Relaxed structures from a DFT study of Co on Te's site in free-standing monolayer 2H-MoTe2

They can include metastable forms and reference structures, such as a clean host or a free molecule. Learned potentials proposed many of the starting structures, and made any amorphous part.

A slab (CoMo36Te71, charge -2, net moment 5 μB), relaxed in HSE06:
108
Lattice="21.0747 0 0 -10.5374 18.2512 0 0 0 20" pbc="T T F"
Te 3.578 1.99 8.124
Te 17.498 1.991 8.125
Te 0.001 1.994 8.205
Te -1.717 5.076 8.235
Te 1.717 5.077 8.234
Te 0 8.226 8.176
Te -7.01 14.175 8.247
Te 7.01 14.175 8.247
Te -8.741 17.198 8.162
Te -5.246 17.219 8.246
Te 5.246 17.219 8.246
Te 8.741 17.199 8.162
Te 7.04 2.025 8.252
Te 10.537 2.027 8.267
Te 14.035 2.025 8.252
Te 5.252 5.059 8.256
Te 8.779 5.069 8.267
Te 12.295 5.069 8.267
Te 15.823 5.06 8.256
Te -3.494 8.114 8.263
Te 3.495 8.115 8.262
Te 7.013 8.105 8.277
Te 10.537 8.108 8.28
Te 14.062 8.105 8.277
Te -5.263 11.15 8.271
Te 5.263 11.15 8.271
Te 8.779 11.146 8.27
Te 12.296 11.146 8.27
Te -1.76 11.184 8.262
Te 1.76 11.184 8.262
Te -3.502 14.196 8.253
Te 0 14.208 8.261
Te 3.502 14.196 8.253
Te 10.537 14.198 8.27
Te -1.746 17.235 8.251
Te 1.746 17.235 8.251
Mo 1.857 2.941 9.917
Mo 19.219 2.94 9.918
Mo 10.538 18.146 9.904
Mo 3.517 0.012 9.987
Mo 17.557 0.013 9.987
Mo 5.252 3.006 10.016
Mo 8.781 3.041 10.049
Mo 12.293 3.041 10.049
Mo 15.823 3.006 10.016
Mo -3.498 6.077 10.026
Mo 3.497 6.078 10.025
Mo 7.017 6.066 10.049
Mo 14.058 6.066 10.049
Mo 0 6.288 10
Mo -1.735 9.16 10.04
Mo 1.735 9.159 10.04
Mo 0 12.192 10.05
Mo 10.537 12.159 10.049
Mo -8.745 15.224 10.018
Mo -5.259 15.191 10.035
Mo -1.756 15.217 10.047
Mo 1.755 15.217 10.047
Mo 5.259 15.192 10.035
Mo 8.746 15.224 10.018
Mo -3.495 18.246 10.033
Mo 0 18.244 10.048
Mo 3.496 18.245 10.033
Mo 10.537 6.076 10.058
Mo -5.25 9.124 10.054
Mo 5.25 9.125 10.054
Mo 8.775 9.122 10.06
Mo 12.3 9.122 10.06
Mo -7.023 12.165 10.053
Mo -3.513 12.186 10.052
Mo 3.513 12.186 10.052
Mo 7.023 12.165 10.053
Co 0.001 2.06 11.376
Te -1.669 4.981 11.725
Te 1.669 4.981 11.724
Te 3.474 1.997 11.819
Te 7.005 2.022 11.817
Te 10.537 2.024 11.832
Te 14.07 2.022 11.817
Te 17.601 1.997 11.819
Te 5.229 5.04 11.808
Te 15.845 5.04 11.808
Te 8.771 5.063 11.84
Te 12.304 5.062 11.84
Te -3.478 8.088 11.82
Te 3.478 8.088 11.82
Te 7.006 8.097 11.834
Te 10.537 8.106 11.841
Te 14.069 8.097 11.834
Te -5.262 11.153 11.837
Te -1.758 11.173 11.834
Te 1.758 11.173 11.833
Te 5.262 11.153 11.837
Te 8.781 11.157 11.84
Te 12.294 11.157 11.84
Te -7.027 14.209 11.827
Te -3.513 14.208 11.837
Te 0 14.211 11.836
Te 3.513 14.208 11.837
Te 7.027 14.209 11.827
Te 10.537 14.231 11.791
Te -5.285 17.244 11.791
Te -1.759 17.242 11.835
Te 1.759 17.242 11.835
Te 5.285 17.243 11.791
Te -8.804 17.296 11.777
Te 8.804 17.296 11.777
Te 0 8.183 11.876

A slab (CoMo36Te71, charge -2, net moment 1 μB), relaxed in HSE06:
108
Lattice="21.0747 0 0 -10.5374 18.2512 0 0 0 20" pbc="T T F"
Te 3.637 1.988 8.132
Te 17.438 1.987 8.132
Te -1.774 5.086 8.209
Te 1.776 5.089 8.206
Te -8.758 17.266 8.231
Te 8.756 17.264 8.229
Te 7.074 2.012 8.255
Te 10.537 2.016 8.278
Te 14.001 2.012 8.255
Te 0.001 2.076 8.252
Te 5.277 5.069 8.281
Te 8.789 5.075 8.28
Te 12.286 5.075 8.28
Te 15.799 5.068 8.281
Te -3.519 8.118 8.273
Te 0 8.102 8.283
Te 3.52 8.12 8.273
Te 7.029 8.125 8.292
Te 10.538 8.129 8.303
Te 14.046 8.124 8.292
Te -1.756 11.141 8.286
Te 1.755 11.142 8.285
Te -5.273 11.157 8.302
Te 5.273 11.157 8.302
Te 8.785 11.177 8.3
Te 12.29 11.177 8.301
Te -7.024 14.207 8.281
Te -3.502 14.175 8.279
Te 0 14.171 8.285
Te 3.501 14.175 8.279
Te 7.024 14.206 8.281
Te 10.537 14.239 8.3
Te -5.222 17.21 8.254
Te -1.736 17.21 8.264
Te 1.736 17.21 8.264
Te 5.22 17.209 8.254
Mo 1.968 3.016 9.917
Mo 19.108 3.01 9.918
Mo -0.005 0.031 9.977
Mo 3.581 0.029 10.009
Mo 17.493 0.027 10.008
Mo 5.302 2.994 10.024
Mo 15.773 2.994 10.024
Mo 0.002 6.049 10.029
Mo -3.496 6.091 10.041
Mo 3.497 6.093 10.041
Mo -3.472 18.234 10.046
Mo 3.472 18.234 10.046
Mo 8.793 3.04 10.061
Mo 12.282 3.04 10.061
Mo 7.04 6.088 10.063
Mo 10.537 6.086 10.074
Mo 14.035 6.087 10.063
Mo -5.265 9.121 10.078
Mo -1.765 9.117 10.067
Mo 1.765 9.118 10.067
Mo 5.266 9.121 10.078
Mo 8.778 9.145 10.084
Mo 12.297 9.145 10.084
Mo 0 12.148 10.074
Mo -7.027 12.188 10.081
Mo -3.501 12.162 10.077
Mo 3.501 12.162 10.077
Mo 7.027 12.188 10.081
Mo 10.537 12.198 10.083
Mo -5.251 15.197 10.06
Mo -1.751 15.196 10.066
Mo 1.75 15.196 10.066
Mo 5.25 15.196 10.06
Mo -8.76 15.258 10.058
Mo 8.759 15.258 10.057
Mo 0 18.229 10.06
Co 0.002 2.332 11.282
Te 3.528 2.005 11.829
Te 7.035 2.012 11.834
Te 10.537 2.015 11.845
Te 14.04 2.012 11.834
Te 17.546 2.003 11.829
Te -1.742 4.957 11.791
Te 1.744 4.96 11.792
Te 5.257 5.04 11.804
Te 15.819 5.04 11.805
Te 0 8.063 11.827
Te 10.537 14.269 11.838
Te -5.252 17.242 11.82
Te 5.251 17.241 11.82
Te -8.787 17.36 11.799
Te 8.783 17.358 11.802
Te 8.78 5.065 11.854
Te 12.295 5.064 11.854
Te -3.503 8.083 11.857
Te 3.503 8.084 11.856
Te 7.022 8.107 11.861
Te 10.538 8.12 11.859
Te 14.053 8.107 11.861
Te -1.754 11.132 11.862
Te 1.753 11.132 11.862
Te -5.268 11.156 11.858
Te 5.268 11.156 11.858
Te 8.783 11.181 11.868
Te 12.291 11.181 11.868
Te -7.029 14.235 11.855
Te -3.508 14.191 11.857
Te 0 14.18 11.853
Te 3.507 14.19 11.857
Te 7.028 14.235 11.854
Te -1.749 17.224 11.851
Te 1.748 17.223 11.851

A slab (CoMo36Te71, charge +1, net moment 2 μB), relaxed in HSE06:
108
Lattice="21.0747 0 0 -10.5374 18.2512 0 0 0 20" pbc="T T F"
Te 0 2.027 8.167
Te 3.511 2.049 8.165
Te 7.026 2.037 8.239
Te 14.049 2.037 8.238
Te 17.563 2.048 8.162
Te -1.772 5.063 8.16
Te 1.773 5.058 8.164
Te -3.519 8.11 8.238
Te 3.521 8.108 8.238
Te -1.758 11.152 8.242
Te 1.76 11.151 8.242
Te -7.03 14.191 8.238
Te -3.515 14.196 8.243
Te 3.517 14.195 8.243
Te 7.032 14.191 8.239
Te -8.794 17.226 8.159
Te -1.757 17.242 8.243
Te 1.758 17.242 8.243
Te 8.798 17.227 8.16
Te 10.538 2.034 8.268
Te 5.267 5.069 8.263
Te 8.783 5.074 8.253
Te 12.292 5.074 8.252
Te 15.808 5.069 8.262
Te 0.001 8.095 8.26
Te 7.03 8.112 8.252
Te 10.538 8.112 8.27
Te 14.046 8.112 8.252
Te -5.272 11.152 8.268
Te 5.274 11.151 8.268
Te 8.784 11.15 8.252
Te 12.292 11.151 8.252
Te 0.001 14.196 8.262
Te 10.538 14.198 8.263
Te -5.283 17.247 8.261
Te 5.285 17.247 8.261
Mo -1.755 3.045 9.936
Mo 1.752 3.04 9.942
Mo -10.535 18.249 9.935
Mo 7.029 0.021 10.03
Mo 14.048 0.021 10.029
Mo 3.424 0.051 9.984
Mo 17.653 0.052 9.983
Mo 5.237 3.013 10.022
Mo 15.839 3.013 10.021
Mo 8.763 3.053 10.044
Mo 12.313 3.053 10.043
Mo 0 5.983 9.984
Mo -3.47 6.072 10.02
Mo 3.471 6.071 10.022
Mo 7.033 6.088 10.043
Mo 10.538 6.075 10.05
Mo 14.043 6.089 10.043
Mo -1.774 9.119 10.028
Mo 1.776 9.119 10.029
Mo 5.268 9.105 10.043
Mo 8.774 9.131 10.05
Mo 12.302 9.131 10.05
Mo 15.807 9.105 10.043
Mo 0.001 12.149 10.036
Mo -3.503 12.174 10.039
Mo 3.504 12.174 10.039
Mo 7.044 12.179 10.044
Mo 10.538 12.159 10.043
Mo 14.033 12.179 10.043
Mo -5.284 15.197 10.029
Mo -1.772 15.22 10.036
Mo 1.774 15.22 10.036
Mo 5.286 15.197 10.029
Mo -8.77 15.253 10.021
Mo 8.771 15.253 10.021
Mo 0.001 18.242 10.039
Co -0.015 2.011 11.519
Te 3.432 2.029 11.8
Te 7.001 2.031 11.827
Te 10.538 2.03 11.817
Te 14.075 2.031 11.827
Te 17.644 2.03 11.798
Te -1.716 5.002 11.798
Te 1.717 5.001 11.799
Te 5.25 5.06 11.8
Te 8.777 5.07 11.841
Te 12.299 5.07 11.84
Te 15.826 5.06 11.799
Te -3.501 8.09 11.826
Te 0.001 8.055 11.77
Te 3.503 8.09 11.826
Te 7.022 8.108 11.84
Te 10.538 8.112 11.832
Te 14.054 8.108 11.84
Te -1.754 11.142 11.827
Te 1.756 11.142 11.827
Te -5.269 11.154 11.817
Te 5.27 11.153 11.817
Te 8.784 11.159 11.84
Te 12.293 11.159 11.84
Te -7.038 14.216 11.826
Te -3.521 14.203 11.827
Te 0.001 14.196 11.81
Te 3.523 14.203 11.827
Te 7.04 14.216 11.827
Te 10.538 14.218 11.799
Te -1.766 17.243 11.827
Te 1.768 17.243 11.827
Te -8.821 17.307 11.799
Te -5.318 17.267 11.77
Te 5.32 17.267 11.769
Te 8.823 17.308 11.798

A slab (CoMo36Te71, net moment 3 μB), relaxed in HSE06:
108
Lattice="21.0747 0 0 -10.5374 18.2512 0 0 0 20" pbc="T T F"
Te -1.771 5.125 8.137
Te -8.74 17.196 8.137
Te -0.028 2.011 8.206
Te 3.49 2.045 8.213
Te 17.541 2.033 8.178
Te 1.76 5.041 8.213
Te -3.518 8.134 8.243
Te -7.008 14.179 8.242
Te 8.775 17.215 8.178
Te 7.017 2.036 8.268
Te 10.533 2.034 8.292
Te 14.044 2.035 8.259
Te 5.257 5.063 8.291
Te 8.774 5.07 8.282
Te 12.288 5.072 8.273
Te 15.808 5.073 8.272
Te 0.008 8.115 8.269
Te 3.516 8.099 8.269
Te 7.022 8.104 8.282
Te 10.532 8.108 8.29
Te 14.045 8.114 8.263
Te 5.272 11.146 8.292
Te 8.78 11.147 8.273
Te 12.294 11.148 8.263
Te -5.264 11.156 8.273
Te -1.748 11.164 8.254
Te 1.766 11.156 8.265
Te -3.499 14.197 8.254
Te 0.01 14.201 8.28
Te 3.519 14.196 8.268
Te 7.028 14.186 8.259
Te 10.542 14.195 8.272
Te -5.262 17.242 8.269
Te -1.749 17.243 8.265
Te 1.761 17.242 8.268
Te 5.279 17.243 8.279
Mo -1.794 3.142 9.918
Mo -10.47 18.167 9.917
Mo 3.454 0.02 10
Mo 17.626 0.036 10.008
Mo 1.709 3.014 9.989
Mo 15.829 3.019 10.031
Mo -0.011 6.023 10
Mo -3.468 6.101 10.019
Mo -1.77 9.136 10.038
Mo 15.807 9.117 10.05
Mo -3.496 12.176 10.049
Mo 14.043 12.172 10.05
Mo -8.743 15.238 10.018
Mo -5.266 15.191 10.038
Mo 8.772 15.24 10.031
Mo 7.035 0.013 10.051
Mo 14.049 0.017 10.052
Mo 5.233 3.015 10.053
Mo 8.76 3.048 10.07
Mo 12.308 3.05 10.064
Mo 3.471 6.065 10.053
Mo 7.022 6.082 10.073
Mo 10.535 6.074 10.071
Mo 14.043 6.094 10.053
Mo 1.773 9.127 10.051
Mo 5.264 9.104 10.07
Mo 8.771 9.127 10.071
Mo 12.302 9.13 10.061
Mo 0.006 12.158 10.054
Mo 3.508 12.175 10.063
Mo 7.04 12.175 10.064
Mo 10.544 12.156 10.053
Mo -1.761 15.218 10.054
Mo 1.775 15.22 10.06
Mo 5.284 15.199 10.052
Mo 0.004 18.243 10.063
Co -0.195 1.914 11.447
Te 3.416 2.009 11.816
Te 10.538 2.03 11.842
Te 14.08 2.036 11.843
Te 17.654 2.052 11.798
Te -1.729 5.043 11.814
Te 1.692 4.995 11.816
Te 5.239 5.052 11.836
Te 15.836 5.07 11.799
Te -3.502 8.104 11.83
Te -0.004 8.074 11.791
Te 10.54 8.113 11.848
Te 14.058 8.112 11.848
Te -1.752 11.149 11.84
Te 1.757 11.148 11.848
Te -5.263 11.156 11.827
Te 5.271 11.153 11.842
Te 12.298 11.159 11.848
Te -7.026 14.207 11.83
Te -3.513 14.2 11.84
Te 0.005 14.198 11.833
Te 3.527 14.204 11.85
Te 7.047 14.216 11.843
Te 10.553 14.221 11.799
Te -1.761 17.24 11.848
Te 1.772 17.245 11.85
Te -8.791 17.274 11.814
Te -5.302 17.252 11.791
Te 5.316 17.264 11.799
Te 8.848 17.303 11.798
Te 6.996 2.025 11.85
Te 8.774 5.067 11.863
Te 12.304 5.072 11.854
Te 3.495 8.087 11.85
Te 7.02 8.106 11.863
Te 8.789 11.161 11.854

A slab (CoMo36Te71, net moment 3 μB), relaxed in HSE06:
108
Lattice="21.0747 0 0 -10.5374 18.2512 0 0 0 20" pbc="T T F"
Te 0.03 2.012 8.124
Te 3.524 2.038 8.202
Te 17.594 2.046 8.232
Te -1.756 5.033 8.233
Te 1.772 5.119 8.162
Te -8.785 17.223 8.203
Te 8.748 17.2 8.162
Te 7.025 2.038 8.28
Te 10.542 2.036 8.302
Te 14.063 2.038 8.286
Te 5.272 5.074 8.276
Te 8.787 5.072 8.295
Te 12.301 5.071 8.301
Te 15.816 5.064 8.293
Te -3.515 8.095 8.285
Te -0.007 8.122 8.265
Te 3.519 8.127 8.263
Te 7.03 8.113 8.285
Te 10.543 8.108 8.303
Te 14.052 8.104 8.301
Te -5.274 11.146 8.302
Te 8.782 11.148 8.284
Te 12.295 11.147 8.294
Te -1.766 11.156 8.279
Te 1.751 11.162 8.27
Te 5.268 11.154 8.283
Te -7.034 14.191 8.28
Te -3.52 14.195 8.283
Te -0.009 14.201 8.286
Te 3.502 14.196 8.27
Te 7.015 14.182 8.263
Te 10.535 14.19 8.275
Te -5.269 17.238 8.268
Te -1.76 17.244 8.283
Te 1.749 17.244 8.279
Te 5.256 17.238 8.264
Mo 21.002 0.002 9.912
Mo 1.721 3.105 9.91
Mo 3.48 0.018 10.013
Mo 17.602 0.009 10.005
Mo -1.642 2.975 9.98
Mo 5.239 3.039 10.046
Mo 0.012 6.045 10.005
Mo 3.482 6.085 10.032
Mo 1.76 9.128 10.05
Mo -8.794 15.236 10.045
Mo 5.268 15.205 10.05
Mo 8.766 15.235 10.032
Mo 7.015 0.01 10.063
Mo 10.535 -0.002 10.076
Mo 14.05 0.007 10.061
Mo 8.771 3.047 10.081
Mo 12.312 3.045 10.084
Mo 15.851 3.03 10.063
Mo -3.48 6.051 10.063
Mo 7.024 6.089 10.072
Mo 10.541 6.079 10.089
Mo 14.061 6.077 10.088
Mo -1.762 9.122 10.061
Mo 5.267 9.122 10.067
Mo 8.778 9.127 10.08
Mo 12.299 9.125 10.089
Mo 15.812 9.108 10.084
Mo -3.512 12.17 10.076
Mo -0.005 12.163 10.065
Mo 3.505 12.172 10.063
Mo 7.028 12.171 10.067
Mo 10.532 12.166 10.071
Mo 14.04 12.174 10.081
Mo -5.282 15.213 10.063
Mo -1.769 15.217 10.071
Mo 1.757 15.215 10.065
Co 0.195 1.918 11.655
Te 3.388 2.047 11.784
Te 17.685 2.007 11.805
Te -1.678 4.973 11.805
Te 1.716 5.026 11.807
Te 5.238 5.068 11.829
Te 0.003 8.075 11.813
Te 3.499 8.096 11.839
Te 1.753 11.147 11.848
Te 5.264 11.157 11.848
Te -0.004 14.198 11.848
Te 3.516 14.202 11.848
Te 7.032 14.215 11.838
Te 10.523 14.223 11.83
Te -8.86 17.336 11.784
Te -5.31 17.261 11.825
Te 5.302 17.253 11.813
Te 8.799 17.294 11.806
Te 6.986 2.035 11.851
Te 10.538 2.029 11.861
Te 14.089 2.024 11.856
Te 8.771 5.07 11.87
Te 12.303 5.066 11.876
Te 15.84 5.05 11.858
Te -3.49 8.08 11.856
Te 7.016 8.112 11.864
Te 10.536 8.113 11.871
Te 14.058 8.105 11.876
Te -1.756 11.146 11.856
Te -5.269 11.153 11.861
Te 8.777 11.161 11.863
Te 12.288 11.163 11.869
Te -7.051 14.226 11.851
Te -3.527 14.205 11.857
Te -1.772 17.245 11.857
Te 1.763 17.24 11.856

A slab (CoMo36Te71, net moment 1 μB), relaxed in HSE06:
108
Lattice="21.0747 0 0 -10.5374 18.2512 0 0 0 20" pbc="T T F"
Te -0.02 2.016 8.149
Te 3.5 2.034 8.191
Te 17.538 2.029 8.176
Te -1.779 5.092 8.153
Te 1.755 5.056 8.191
Te -3.527 8.113 8.247
Te -7.032 14.182 8.247
Te -8.773 17.206 8.153
Te 8.77 17.216 8.176
Te 7.013 2.03 8.257
Te 10.526 2.027 8.279
Te 14.035 2.027 8.252
Te 5.256 5.062 8.269
Te 8.77 5.066 8.271
Te 12.281 5.067 8.268
Te 15.797 5.066 8.262
Te -0.007 8.11 8.252
Te 3.508 8.1 8.257
Te 7.016 8.104 8.272
Te 10.526 8.105 8.282
Te 14.037 8.108 8.262
Te -5.279 11.148 8.271
Te 1.752 11.15 8.257
Te 5.262 11.144 8.279
Te 8.772 11.145 8.269
Te 12.284 11.144 8.262
Te -1.764 11.153 8.251
Te -3.517 14.189 8.251
Te -0.005 14.192 8.268
Te 3.506 14.189 8.259
Te 7.017 14.183 8.252
Te 10.53 14.189 8.262
Te -5.273 17.232 8.252
Te -1.761 17.235 8.256
Te 1.747 17.235 8.259
Te 5.262 17.234 8.258
Mo 1.702 3.01 9.95
Mo -1.757 3.078 9.91
Mo -10.506 18.232 9.91
Mo 3.458 0.014 9.99
Mo 7.018 0.004 10.039
Mo 14.041 0.006 10.041
Mo 17.6 0.022 9.995
Mo 5.228 3.02 10.034
Mo 15.818 3.02 10.023
Mo -0.015 6.03 9.99
Mo -3.485 6.072 10.019
Mo 3.473 6.059 10.034
Mo -1.775 9.121 10.034
Mo 1.755 9.118 10.04
Mo 15.798 9.108 10.049
Mo -3.513 12.167 10.046
Mo -0.008 12.153 10.046
Mo 14.031 12.169 10.049
Mo -8.777 15.239 10.019
Mo -5.281 15.195 10.034
Mo -1.773 15.21 10.046
Mo 1.759 15.211 10.049
Mo 5.27 15.198 10.041
Mo 8.768 15.231 10.023
Mo 8.757 3.042 10.058
Mo 12.297 3.041 10.056
Mo 7.014 6.078 10.059
Mo 10.527 6.071 10.063
Mo 14.038 6.085 10.05
Mo 5.256 9.104 10.058
Mo 8.765 9.123 10.063
Mo 12.291 9.124 10.059
Mo 3.498 12.166 10.053
Mo 7.026 12.171 10.056
Mo 10.533 12.157 10.05
Mo -0.008 18.239 10.052
Co -0.002 2.028 11.568
Te 3.409 2.01 11.791
Te 6.985 2.021 11.833
Te 10.528 2.023 11.834
Te 14.07 2.026 11.832
Te 17.648 2.037 11.778
Te -1.721 5.006 11.797
Te 1.689 4.989 11.791
Te 5.234 5.05 11.823
Te 12.294 5.064 11.847
Te 15.823 5.056 11.805
Te -3.509 8.085 11.824
Te -0.012 8.067 11.791
Te 3.487 8.08 11.833
Te 10.53 8.107 11.844
Te 14.048 8.104 11.846
Te -5.276 11.149 11.826
Te -1.764 11.14 11.832
Te 1.745 11.139 11.836
Te 5.259 11.148 11.834
Te 8.776 11.157 11.847
Te 12.286 11.155 11.846
Te -7.046 14.212 11.824
Te -3.528 14.196 11.832
Te -0.008 14.191 11.825
Te 3.514 14.198 11.838
Te 7.034 14.215 11.832
Te 10.534 14.218 11.805
Te -5.313 17.249 11.79
Te -1.774 17.235 11.836
Te 1.759 17.237 11.837
Te -8.819 17.3 11.797
Te 5.3 17.256 11.796
Te 8.832 17.308 11.778
Te 8.765 5.062 11.851
Te 7.01 8.102 11.851

A slab (CoMo36Te71, charge -1, net moment 2 μB), relaxed in HSE06:
108
Lattice="21.0747 0 0 -10.5374 18.2512 0 0 0 20" pbc="T T F"
Te -0.003 2.032 8.198
Te 3.555 2.011 8.15
Te 7.04 2.024 8.25
Te 17.524 2.023 8.171
Te -1.778 5.109 8.166
Te 1.757 5.087 8.174
Te -3.521 8.127 8.249
Te -8.749 17.208 8.163
Te 5.253 17.23 8.244
Te 8.773 17.237 8.197
Te 10.538 2.028 8.277
Te 14.041 2.029 8.255
Te 5.261 5.063 8.271
Te 8.781 5.071 8.269
Te 12.29 5.071 8.271
Te 15.804 5.074 8.265
Te -0.003 8.118 8.258
Te 3.515 8.118 8.251
Te 7.024 8.112 8.272
Te 10.534 8.114 8.286
Te 14.045 8.116 8.271
Te -5.269 11.155 8.278
Te -1.755 11.159 8.257
Te 1.758 11.157 8.26
Te 5.272 11.155 8.281
Te 8.782 11.158 8.276
Te 12.292 11.155 8.272
Te -7.016 14.184 8.253
Te -3.503 14.189 8.256
Te 0.003 14.193 8.271
Te 3.511 14.192 8.262
Te 7.028 14.198 8.258
Te 10.542 14.205 8.272
Te -5.253 17.227 8.259
Te -1.746 17.231 8.256
Te 1.751 17.233 8.258
Mo 1.826 3.028 9.91
Mo 19.263 3.083 9.917
Mo -10.478 18.222 9.934
Mo 3.483 0.012 9.993
Mo 7.043 0.003 10.039
Mo 14.041 -0.001 10.039
Mo 17.553 0.02 9.998
Mo 5.253 2.998 10.022
Mo 15.819 3.023 10.024
Mo -0.022 6.047 9.996
Mo -3.488 6.096 10.023
Mo 3.474 6.085 10.023
Mo -1.769 9.134 10.04
Mo 1.766 9.128 10.041
Mo -8.754 15.239 10.028
Mo -5.262 15.191 10.04
Mo 5.269 15.207 10.042
Mo 8.775 15.24 10.031
Mo 8.772 3.044 10.055
Mo 12.3 3.044 10.056
Mo 7.027 6.082 10.053
Mo 10.534 6.076 10.063
Mo 14.043 6.089 10.053
Mo 5.262 9.115 10.057
Mo 8.772 9.131 10.065
Mo 12.298 9.133 10.064
Mo 15.807 9.119 10.056
Mo -3.501 12.173 10.053
Mo 0.001 12.159 10.051
Mo 3.505 12.17 10.055
Mo 7.031 12.18 10.06
Mo 10.541 12.17 10.058
Mo 14.044 12.174 10.057
Mo -1.76 15.21 10.05
Mo 1.762 15.212 10.051
Mo 0 18.239 10.053
Co -0.072 2.007 11.45
Te 3.446 2.009 11.8
Te 7.004 2.023 11.83
Te 10.537 2.025 11.833
Te 14.075 2.026 11.828
Te 17.633 2.028 11.793
Te -1.732 5.012 11.797
Te 1.708 4.986 11.774
Te 5.235 5.046 11.798
Te 8.771 5.065 11.847
Te 12.3 5.067 11.847
Te 15.831 5.059 11.805
Te -3.501 8.098 11.833
Te -0.004 8.076 11.793
Te 3.496 8.088 11.834
Te 7.015 8.104 11.847
Te 10.535 8.113 11.844
Te 14.055 8.109 11.847
Te -1.753 11.146 11.84
Te 1.755 11.144 11.839
Te -5.265 11.156 11.834
Te 5.267 11.155 11.836
Te 8.782 11.167 11.848
Te 12.293 11.164 11.85
Te -7.028 14.215 11.834
Te -3.512 14.198 11.84
Te 0.002 14.193 11.831
Te 3.519 14.201 11.838
Te 7.039 14.227 11.834
Te 10.544 14.235 11.811
Te -1.759 17.236 11.839
Te 1.763 17.238 11.838
Te -8.793 17.299 11.809
Te -5.29 17.25 11.789
Te 5.287 17.252 11.807
Te 8.825 17.332 11.775

A slab (CoMo36Te71, charge -1, net moment 2 μB), relaxed in HSE06:
108
Lattice="21.0747 0 0 -10.5374 18.2512 0 0 0 20" pbc="T T F"
Te -1.787 5.188 8.116
Te -8.694 17.152 8.115
Te -0.062 1.993 8.216
Te 17.539 2.041 8.212
Te -3.527 8.159 8.247
Te -6.992 14.159 8.247
Te 8.781 17.212 8.214
Te 3.454 2.025 8.258
Te 6.997 2.029 8.295
Te 10.524 2.032 8.316
Te 14.041 2.035 8.287
Te 1.725 5.02 8.259
Te 5.227 5.046 8.315
Te 8.751 5.061 8.312
Te 12.272 5.066 8.298
Te 15.795 5.076 8.279
Te 0.004 8.143 8.263
Te 3.5 8.087 8.295
Te 7.002 8.09 8.312
Te 10.514 8.099 8.31
Te 14.034 8.114 8.277
Te 5.266 11.14 8.317
Te 8.767 11.137 8.298
Te 12.287 11.139 8.277
Te -5.262 11.157 8.275
Te -1.742 11.178 8.264
Te 1.77 11.165 8.287
Te -3.484 14.195 8.264
Te 0.023 14.208 8.295
Te 3.528 14.203 8.299
Te 7.027 14.185 8.287
Te 10.537 14.183 8.28
Te -5.239 17.225 8.263
Te -1.739 17.244 8.287
Te 1.77 17.247 8.298
Te 5.293 17.251 8.306
Mo -1.808 3.235 9.907
Mo -10.392 18.111 9.907
Mo 17.624 0.037 10.043
Mo 1.63 2.968 10.025
Mo 15.82 3.034 10.049
Mo -3.488 6.129 10.016
Mo -0.053 6.08 10.005
Mo -1.769 9.153 10.043
Mo -8.73 15.209 10.016
Mo -5.251 15.184 10.043
Mo 8.781 15.227 10.05
Mo -7.054 18.207 10.004
Mo 14.06 0.018 10.082
Mo 5.211 3.004 10.077
Mo 8.748 3.036 10.095
Mo 12.298 3.045 10.089
Mo 3.451 6.053 10.077
Mo 6.993 6.065 10.101
Mo 10.517 6.069 10.094
Mo 14.035 6.095 10.066
Mo 1.758 9.135 10.068
Mo 5.248 9.1 10.096
Mo 8.758 9.116 10.094
Mo 12.289 9.123 10.075
Mo 15.798 9.131 10.057
Mo 10.54 12.149 10.066
Mo -3.497 12.176 10.057
Mo 0.008 12.171 10.07
Mo 3.511 12.177 10.088
Mo 7.03 12.17 10.089
Mo 14.05 12.158 10.057
Mo -1.749 15.214 10.07
Mo 1.778 15.222 10.085
Mo 5.29 15.209 10.082
Mo -3.504 18.248 10.068
Mo 0.008 18.245 10.088
Co -0.371 1.814 11.307
Te 3.373 1.966 11.818
Te 17.676 2.091 11.807
Te 1.633 4.979 11.818
Te -1.749 5.088 11.824
Te 15.836 5.085 11.81
Te -3.509 8.121 11.832
Te -0.018 8.097 11.812
Te -5.262 11.158 11.84
Te -1.754 11.157 11.849
Te -7.015 14.194 11.832
Te -3.508 14.196 11.849
Te 10.565 14.214 11.81
Te -8.76 17.235 11.825
Te -5.29 17.229 11.811
Te 5.327 17.271 11.835
Te 8.893 17.307 11.806
Te 6.975 2.01 11.869
Te 10.53 2.028 11.868
Te 14.083 2.043 11.866
Te 5.203 5.032 11.865
Te 8.755 5.058 11.885
Te 12.297 5.073 11.871
Te 3.472 8.077 11.869
Te 7.001 8.095 11.885
Te 10.53 8.108 11.868
Te 14.052 8.115 11.856
Te 5.265 11.148 11.868
Te 1.753 11.153 11.865
Te 8.786 11.155 11.871
Te 12.298 11.155 11.856
Te 0.008 14.2 11.856
Te 3.532 14.208 11.874
Te 7.055 14.218 11.867
Te -1.759 17.235 11.865
Te 1.777 17.248 11.874
